Relaxed crystal structures

CuZrF6 (P-1), relaxed in r2SCAN:
{"group": "P-1", "cell": {"a": 5.218, "b": 5.287, "c": 5.51, "alpha": 62.31, "beta": 89.77, "gamma": 62.03}, "sites": [["Cu", "1a", 0, 0, 0], ["Zr", "1f", 0.5, 0, 0.5], ["F", "2i", 0.1414, 0.1042, 0.2429], ["F", "2i", 0.2386, 0.1133, 0.7524], ["F", "2i", 0.3823, 0.4767, 0.2623]]}

CsCuF4 (I4/mcm), relaxed in r2SCAN:
{"group": "I4/mcm", "cell": {"a": 6.203, "c": 12.261}, "sites": [["Cs", "4a", 0, 0, 0.25], ["Cu", "4d", 0, 0.5, 0], ["F", "16l", 0.1415, 0.6415, 0.1005]]}

CsCuF4 (P4/mmm), relaxed in r2SCAN:
{"group": "P4/mmm", "cell": {"a": 3.842, "c": 6.406}, "sites": [["Cs", "1d", 0.5, 0.5, 0.5], ["Cu", "1a", 0, 0, 0], ["F", "2f", 0, 0.5, 0], ["F", "2g", 0, 0, 0.2858]]}

CsCu2F6 (I41/amd), relaxed in r2SCAN:
{"group": "I4_1/amd", "origin": 2, "cell": {"a": 7.291, "c": 10.003}, "sites": [["Cs", "4a", 0, 0.75, 0.125], ["Cu", "8d", 0, 0, 0.5], ["F", "8e", 0, 0.25, 0.1783], ["F", "16g", 0.3105, 0.5605, 0.875]]}

CsCu2F7 (P4/mmm), relaxed in r2SCAN:
{"group": "P4/mmm", "cell": {"a": 3.79, "c": 10.154}, "sites": [["Cs", "1d", 0.5, 0.5, 0.5], ["Cu", "2g", 0, 0, 0.1831], ["F", "1a", 0, 0, 0], ["F", "4i", 0, 0.5, 0.1877], ["F", "2g", 0, 0, 0.364]]}

CsCu2F7 (P2/c), relaxed in r2SCAN:
{"group": "P2/c", "cell": {"a": 10.186, "b": 5.258, "c": 5.282, "beta": 90.82}, "sites": [["Cs", "2f", 0.5, 0.7317, 0.25], ["Cu", "4g", 0.179, 0.2496, 0.246], ["F", "2e", 0, 0.3243, 0.25], ["F", "4g", 0.2069, 0.4609, 0.5352], ["F", "4g", 0.1569, 0.9596, 0.4554], ["F", "4g", 0.358, 0.2044, 0.2437]]}

RbCuF4 (P4/mmm), relaxed in r2SCAN:
{"group": "P4/mmm", "cell": {"a": 3.781, "c": 6.231}, "sites": [["Rb", "1d", 0.5, 0.5, 0.5], ["Cu", "1a", 0, 0, 0], ["F", "2f", 0, 0.5, 0], ["F", "2g", 0, 0, 0.2952]]}

CsCuF4 (P4/mmm), relaxed in HSE06:
{"group": "P4/mmm", "cell": {"a": 3.838, "c": 6.578}, "sites": [["Cs", "1d", 0.5, 0.5, 0.5], ["Cu", "1a", 0, 0, 0], ["F", "2f", 0, 0.5, 0], ["F", "2g", 0, 0, 0.2796]]}

CsCuF4 (I4/mcm), relaxed in HSE06:
{"group": "I4/mcm", "cell": {"a": 6.451, "c": 12.037}, "sites": [["Cs", "4a", 0, 0, 0.25], ["Cu", "4d", 0, 0.5, 0], ["F", "16l", 0.1353, 0.6353, 0.1021]]}
